Relaxed structures: P63mc AlN(0001)A on Pnnm InS(101)

8 cells of AlN(0001)A on 1 of InS(101), with [11-20] along [10-1]; the film is strained by −0.4% and −3.6% in the plane and +1.1% along its normal. The learned potential PET-MAD placed the film on the substrate, for up to three pairs of terminations. DFT then relaxed up to 6 Å on each side of the interface, with the rest of the substrate held and the rest of the film rigid, and the same atoms of each slab alone.

The strained slab of P63mc AlN(0001)A alone (72 Al and 72 N atoms), relaxed in r2SCAN+rVV10:
144
Lattice="5.9813 0 0 0 10.6999 0 0 0 34.56" pbc="T T F"
Al 4.019 1.963 6.637
Al 2.564 4.573 6.646
Al 5.473 4.573 6.646
Al 1.028 7.313 6.637
Al 2.483 9.923 6.646
Al 5.554 9.923 6.646
N 1.028 0.161 6.915
N 4.018 0.159 6.888
N 2.517 2.837 6.911
N 5.52 2.837 6.911
N 1.028 5.509 6.888
N 4.019 5.511 6.915
N 2.53 8.187 6.911
N 5.508 8.187 6.911
Al 1.028 0.196 8.767
Al 2.487 2.807 8.766
Al 5.55 2.807 8.765
Al 4.018 5.545 8.767
Al 2.559 8.157 8.765
Al 5.478 8.157 8.766
Al 4.018 0.154 8.878
Al 1.028 5.504 8.878
N 4.018 1.918 9.409
N 2.526 4.589 9.413
N 5.511 4.589 9.413
N 1.028 7.268 9.409
N 2.52 9.939 9.413
N 5.516 9.939 9.413
N 1.028 1.915 9.466
N 4.018 7.265 9.466
Al 1.027 1.926 11.325
Al 4.018 1.931 11.31
Al 2.527 4.599 11.311
Al 5.51 4.598 11.311
Al 1.028 7.281 11.31
Al 4.018 7.276 11.325
Al 2.519 9.948 11.311
Al 5.517 9.948 11.311
N 1.027 0.164 11.939
N 4.018 0.164 11.939
N 2.523 2.839 11.939
N 5.513 2.839 11.939
N 1.027 5.514 11.939
N 4.018 5.514 11.939
N 2.523 8.189 11.939
N 5.513 8.189 11.939
Al 1.028 0.156 13.829
Al 4.019 0.156 13.829
Al 2.524 2.831 13.829
Al 5.514 2.831 13.829
Al 1.028 5.506 13.829
Al 4.019 5.506 13.829
Al 2.524 8.181 13.829
Al 5.514 8.181 13.829
N 1.028 1.917 14.452
N 4.019 1.917 14.452
N 2.523 4.592 14.452
N 5.514 4.592 14.452
N 1.028 7.267 14.452
N 4.019 7.267 14.452
N 2.523 9.942 14.452
N 5.514 9.942 14.452
Al 1.027 1.926 16.342
Al 4.018 1.926 16.342
Al 2.523 4.601 16.342
Al 5.513 4.601 16.342
Al 1.027 7.276 16.342
Al 4.018 7.276 16.342
Al 2.523 9.951 16.342
Al 5.513 9.951 16.342
N 1.027 0.164 16.965
N 4.018 0.164 16.965
N 2.523 2.839 16.965
N 5.513 2.839 16.965
N 1.027 5.514 16.965
N 4.018 5.514 16.965
N 2.523 8.189 16.965
N 5.513 8.189 16.965
Al 1.028 0.156 18.856
Al 4.019 0.156 18.856
Al 2.524 2.831 18.856
Al 5.514 2.831 18.856
Al 1.028 5.506 18.856
Al 4.019 5.506 18.856
Al 2.524 8.181 18.856
Al 5.514 8.181 18.856
N 1.028 1.917 19.478
N 4.019 1.917 19.478
N 2.523 4.592 19.478
N 5.514 4.592 19.478
N 1.028 7.267 19.478
N 4.019 7.267 19.478
N 2.523 9.942 19.478
N 5.514 9.942 19.478
Al 1.027 1.926 21.368
Al 4.018 1.926 21.368
Al 2.523 4.601 21.368
Al 5.513 4.601 21.368
Al 1.027 7.276 21.368
Al 4.018 7.276 21.368
Al 2.523 9.951 21.368
Al 5.513 9.951 21.368
N 1.027 0.164 21.991
N 4.018 0.164 21.991
N 2.523 2.839 21.991
N 5.513 2.839 21.991
N 1.027 5.514 21.991
N 4.018 5.514 21.991
N 2.523 8.189 21.991
N 5.513 8.189 21.991
Al 1.045 0.145 23.883
Al 4 0.146 23.883
Al 2.522 2.833 23.86
Al 5.513 2.845 23.882
Al 1.01 5.496 23.883
Al 4.036 5.495 23.883
Al 2.522 8.195 23.882
Al 5.513 8.183 23.86
N 1.021 1.911 24.446
N 4.023 1.912 24.447
N 2.522 4.605 24.444
N 1.033 7.262 24.447
N 4.012 7.261 24.446
N 5.513 9.955 24.444
N 5.513 4.586 24.651
N 2.523 9.936 24.651
Al 1.112 1.979 26.303
Al 3.932 1.98 26.305
Al 2.522 4.527 26.306
Al 0.942 7.329 26.305
Al 4.103 7.329 26.303
Al 5.513 9.877 26.306
Al 5.513 4.589 26.682
Al 2.522 9.939 26.682
N 2.522 2.861 26.858
N 5.512 8.211 26.858
N 0.941 0.222 27.083
N 4.103 0.223 27.083
N 5.513 2.7 27.099
N 1.113 5.573 27.083
N 3.932 5.572 27.083
N 2.523 8.05 27.099
Al 5.515 1.045 27.947
Al 2.524 6.395 27.947

The interface (72 Al, 32 In, 72 N and 32 S atoms), relaxed in r2SCAN+rVV10:
208
Lattice="5.9813 0 0 0 10.6999 0 0 0 57.6" pbc="T T F"
S 0.596 3.794 6.625
S 3.587 1.556 6.667
S 0.738 7.026 6.736
S 3.728 9.033 6.739
In 3.274 6.56 6.874
In 0.283 9.495 6.867
In 1.133 1.46 7.036
In 4.133 3.897 7.033
In 0.435 6.563 9.265
In 3.429 9.486 9.272
S 0.762 1.569 9.632
S 3.756 3.79 9.633
S 3.869 7.008 9.64
S 0.878 9.044 9.638
In 4.206 1.359 9.923
In 1.222 3.999 9.934
In 3.679 6.625 12.198
In 0.689 9.425 12.198
S 4.036 1.636 12.512
S 1.046 3.714 12.512
S 1.173 6.986 12.624
S 4.163 9.064 12.624
In 1.529 1.275 12.938
In 4.52 4.075 12.938
In 1.065 6.625 15.165
In 4.056 9.425 15.165
S 1.422 1.636 15.479
S 4.413 3.714 15.479
S 4.54 6.986 15.591
S 1.549 9.064 15.591
In 4.896 1.275 15.905
In 1.906 4.075 15.905
In 4.432 6.625 18.132
In 1.442 9.425 18.132
S 4.789 1.636 18.446
S 1.798 3.714 18.446
S 1.925 6.986 18.558
S 4.916 9.064 18.558
In 2.282 1.275 18.872
In 5.273 4.075 18.872
In 1.818 6.625 21.099
In 4.809 9.425 21.099
S 2.175 1.636 21.413
S 5.165 3.714 21.413
S 5.292 6.986 21.525
S 2.301 9.064 21.525
In 5.649 1.275 21.839
In 2.658 4.075 21.839
In 5.485 6.704 24.068
In 2.5 9.368 24.071
S 5.498 1.639 24.353
S 2.526 3.729 24.359
In 0.018 4.082 24.731
In 2.974 1.29 24.799
S 0.033 9.096 24.787
S 3.052 6.997 24.894
In 4.915 4.008 27.277
In 0.329 9.331 27.269
In 1.892 1.382 27.384
In 3.346 6.76 27.386
S 0.957 7.113 28.099
S 4.317 1.803 28.235
S 3.973 9.039 28.168
S 1.285 3.671 28.282
N 4.094 5.314 28.774
N 1.084 10.608 28.785
Al 5.713 0.082 30.232
Al 2.431 0.005 30.279
Al 2.747 5.34 30.265
Al 5.442 5.417 30.251
Al 4.096 2.611 30.4
Al 1.101 2.84 30.442
Al 1.103 7.966 30.362
Al 4.098 8.179 30.437
N 4.064 0.809 30.919
N 1.113 6.176 30.883
N 5.651 9.001 30.937
N 1.093 1.086 31.047
N 2.665 3.622 31.008
N 5.524 3.658 30.968
N 2.537 8.966 30.97
N 4.084 6.435 31.055
Al 4.082 0.894 32.834
Al 1.103 6.249 32.819
Al 1.094 0.978 32.901
Al 2.616 3.621 32.889
Al 5.565 3.63 32.87
Al 4.09 6.329 32.906
Al 2.575 8.969 32.874
Al 5.605 8.979 32.856
N 2.578 0.027 33.494
N 5.59 0.029 33.491
N 1.095 2.741 33.501
N 4.095 2.668 33.48
N 2.603 5.383 33.496
N 5.58 5.385 33.492
N 1.095 8.021 33.467
N 4.093 8.095 33.496
Al 2.594 0.042 35.381
Al 5.584 0.042 35.381
Al 1.098 2.717 35.381
Al 4.089 2.717 35.381
Al 2.594 5.392 35.381
Al 5.584 5.392 35.381
Al 1.098 8.067 35.381
Al 4.089 8.067 35.381
N 1.098 0.955 36.005
N 4.089 0.955 36.005
N 2.594 3.63 36.005
N 5.584 3.63 36.005
N 1.098 6.305 36.005
N 4.089 6.305 36.005
N 2.594 8.98 36.005
N 5.584 8.98 36.005
Al 1.099 0.947 37.895
Al 4.09 0.947 37.895
Al 2.595 3.622 37.895
Al 5.585 3.622 37.895
Al 1.099 6.297 37.895
Al 4.09 6.297 37.895
Al 2.595 8.972 37.895
Al 5.585 8.972 37.895
N 2.594 0.033 38.518
N 5.585 0.033 38.518
N 1.099 2.708 38.518
N 4.09 2.708 38.518
N 2.594 5.383 38.518
N 5.585 5.383 38.518
N 1.099 8.058 38.518
N 4.09 8.058 38.518
Al 2.594 0.042 40.408
Al 5.584 0.042 40.408
Al 1.098 2.717 40.408
Al 4.089 2.717 40.408
Al 2.594 5.392 40.408
Al 5.584 5.392 40.408
Al 1.098 8.067 40.408
Al 4.089 8.067 40.408
N 1.098 0.955 41.031
N 4.089 0.955 41.031
N 2.594 3.63 41.031
N 5.584 3.63 41.031
N 1.098 6.305 41.031
N 4.089 6.305 41.031
N 2.594 8.98 41.031
N 5.584 8.98 41.031
Al 1.099 0.947 42.922
Al 4.09 0.947 42.922
Al 2.595 3.622 42.922
Al 5.585 3.622 42.922
Al 1.099 6.297 42.922
Al 4.09 6.297 42.922
Al 2.595 8.972 42.922
Al 5.585 8.972 42.922
N 2.594 0.033 43.544
N 5.585 0.033 43.544
N 1.099 2.708 43.544
N 4.09 2.708 43.544
N 2.594 5.383 43.544
N 5.585 5.383 43.544
N 1.099 8.058 43.544
N 4.09 8.058 43.544
Al 2.594 0.042 45.434
Al 5.584 0.042 45.434
Al 1.098 2.717 45.434
Al 4.089 2.717 45.434
Al 2.594 5.392 45.434
Al 5.584 5.392 45.434
Al 1.098 8.067 45.434
Al 4.089 8.067 45.434
N 1.098 0.955 46.057
N 4.089 0.955 46.057
N 2.594 3.63 46.057
N 5.584 3.63 46.057
N 1.098 6.305 46.057
N 4.089 6.305 46.057
N 2.594 8.98 46.057
N 5.584 8.98 46.057
Al 4.089 0.946 47.926
Al 1.099 0.97 47.949
Al 2.572 3.608 47.947
Al 5.606 3.608 47.947
Al 1.099 6.296 47.926
Al 4.09 6.32 47.949
Al 2.615 8.958 47.947
Al 5.562 8.959 47.947
N 1.098 2.706 48.527
N 4.088 8.056 48.527
N 2.613 0.043 48.553
N 5.567 0.044 48.552
N 4.088 2.686 48.555
N 2.577 5.394 48.552
N 5.603 5.393 48.553
N 1.097 8.036 48.555
Al 4.083 2.958 50.408
Al 2.782 5.277 50.411
Al 5.398 5.27 50.413
Al 1.093 8.308 50.408
Al 2.407 10.62 50.413
Al 5.773 10.627 50.411
Al 1.097 2.715 50.5
Al 4.088 8.065 50.5
N 1.102 0.978 50.976
N 2.561 3.625 50.985
N 5.609 3.616 50.983
N 4.092 6.327 50.976
N 2.618 8.966 50.983
N 5.551 8.975 50.985

The strained slab of P63mc AlN(0001)A alone (72 Al and 72 N atoms), relaxed in r2SCAN+rVV10:
144
Lattice="5.9813 0 0 0 10.6999 0 0 0 35.84" pbc="T T F"
N 5.582 1.838 6.975
N 2.592 7.188 6.975
Al 5.583 0.277 8.054
Al 0.931 2.62 8.063
Al 4.253 2.62 8.063
Al 2.592 5.627 8.054
Al 1.262 7.97 8.063
Al 3.922 7.97 8.063
N 2.592 3.635 8.438
N 5.583 8.985 8.438
Al 2.592 0.033 8.722
Al 5.583 5.382 8.722
N 1.111 0.951 8.956
N 4.073 0.951 8.955
N 5.583 3.635 8.951
N 1.083 6.301 8.955
N 4.102 6.301 8.956
N 2.592 8.985 8.951
Al 2.593 3.618 10.575
Al 5.583 8.968 10.575
Al 1.077 0.956 10.807
Al 4.108 0.956 10.807
Al 5.583 3.593 10.807
Al 1.117 6.306 10.807
Al 4.068 6.306 10.807
Al 2.593 8.943 10.807
N 2.593 0.029 11.385
N 1.126 2.721 11.368
N 4.059 2.721 11.368
N 2.593 5.347 11.368
N 5.583 5.379 11.385
N 1.068 8.071 11.368
N 4.117 8.071 11.368
N 5.583 10.697 11.368
Al 2.593 0.04 13.264
Al 5.584 0.04 13.264
Al 1.098 2.715 13.264
Al 4.088 2.715 13.264
Al 2.593 5.39 13.264
Al 5.584 5.39 13.264
Al 1.098 8.065 13.264
Al 4.088 8.065 13.264
N 1.098 0.953 13.887
N 4.088 0.953 13.887
N 2.593 3.628 13.887
N 5.584 3.628 13.887
N 1.098 6.303 13.887
N 4.088 6.303 13.887
N 2.593 8.978 13.887
N 5.584 8.978 13.887
Al 1.099 0.945 15.778
Al 4.089 0.945 15.778
Al 2.594 3.62 15.778
Al 5.585 3.62 15.778
Al 1.099 6.295 15.778
Al 4.089 6.295 15.778
Al 2.594 8.97 15.778
Al 5.585 8.97 15.778
N 2.594 0.031 16.401
N 5.584 0.031 16.401
N 1.098 2.706 16.401
N 4.089 2.706 16.401
N 2.594 5.381 16.401
N 5.584 5.381 16.401
N 1.098 8.056 16.401
N 4.089 8.056 16.401
Al 2.593 0.04 18.29
Al 5.584 0.04 18.29
Al 1.098 2.715 18.29
Al 4.088 2.715 18.29
Al 2.593 5.39 18.29
Al 5.584 5.39 18.29
Al 1.098 8.065 18.29
Al 4.088 8.065 18.29
N 1.098 0.953 18.913
N 4.088 0.953 18.913
N 2.593 3.628 18.913
N 5.584 3.628 18.913
N 1.098 6.303 18.913
N 4.088 6.303 18.913
N 2.593 8.978 18.913
N 5.584 8.978 18.913
Al 1.099 0.945 20.804
Al 4.089 0.945 20.804
Al 2.594 3.62 20.804
Al 5.585 3.62 20.804
Al 1.099 6.295 20.804
Al 4.089 6.295 20.804
Al 2.594 8.97 20.804
Al 5.585 8.97 20.804
N 2.594 0.031 21.427
N 5.584 0.031 21.427
N 1.098 2.706 21.427
N 4.089 2.706 21.427
N 2.594 5.381 21.427
N 5.584 5.381 21.427
N 1.098 8.056 21.427
N 4.089 8.056 21.427
Al 2.593 0.04 23.316
Al 5.584 0.04 23.316
Al 1.098 2.715 23.316
Al 4.088 2.715 23.316
Al 2.593 5.39 23.316
Al 5.584 5.39 23.316
Al 1.098 8.065 23.316
Al 4.088 8.065 23.316
N 1.098 0.953 23.939
N 4.088 0.953 23.939
N 2.593 3.628 23.939
N 5.584 3.628 23.939
N 1.098 6.303 23.939
N 4.088 6.303 23.939
N 2.593 8.978 23.939
N 5.584 8.978 23.939
Al 4.089 0.944 25.809
Al 1.099 0.968 25.832
Al 2.571 3.607 25.83
Al 5.605 3.606 25.83
Al 1.098 6.294 25.809
Al 4.09 6.318 25.832
Al 2.615 8.956 25.83
Al 5.562 8.957 25.83
N 2.612 0.041 26.436
N 5.567 0.042 26.434
N 1.097 2.704 26.41
N 4.088 2.684 26.437
N 2.576 5.392 26.434
N 5.603 5.391 26.436
N 1.097 8.034 26.437
N 4.088 8.054 26.41
Al 4.083 2.956 28.29
Al 2.782 5.275 28.293
Al 5.397 5.268 28.295
Al 1.092 8.306 28.29
Al 2.406 10.618 28.295
Al 5.772 10.625 28.293
Al 1.097 2.713 28.383
Al 4.087 8.063 28.383
N 1.101 0.976 28.858
N 2.56 3.623 28.868
N 5.608 3.614 28.866
N 4.092 6.325 28.858
N 2.618 8.963 28.866
N 5.551 8.973 28.868
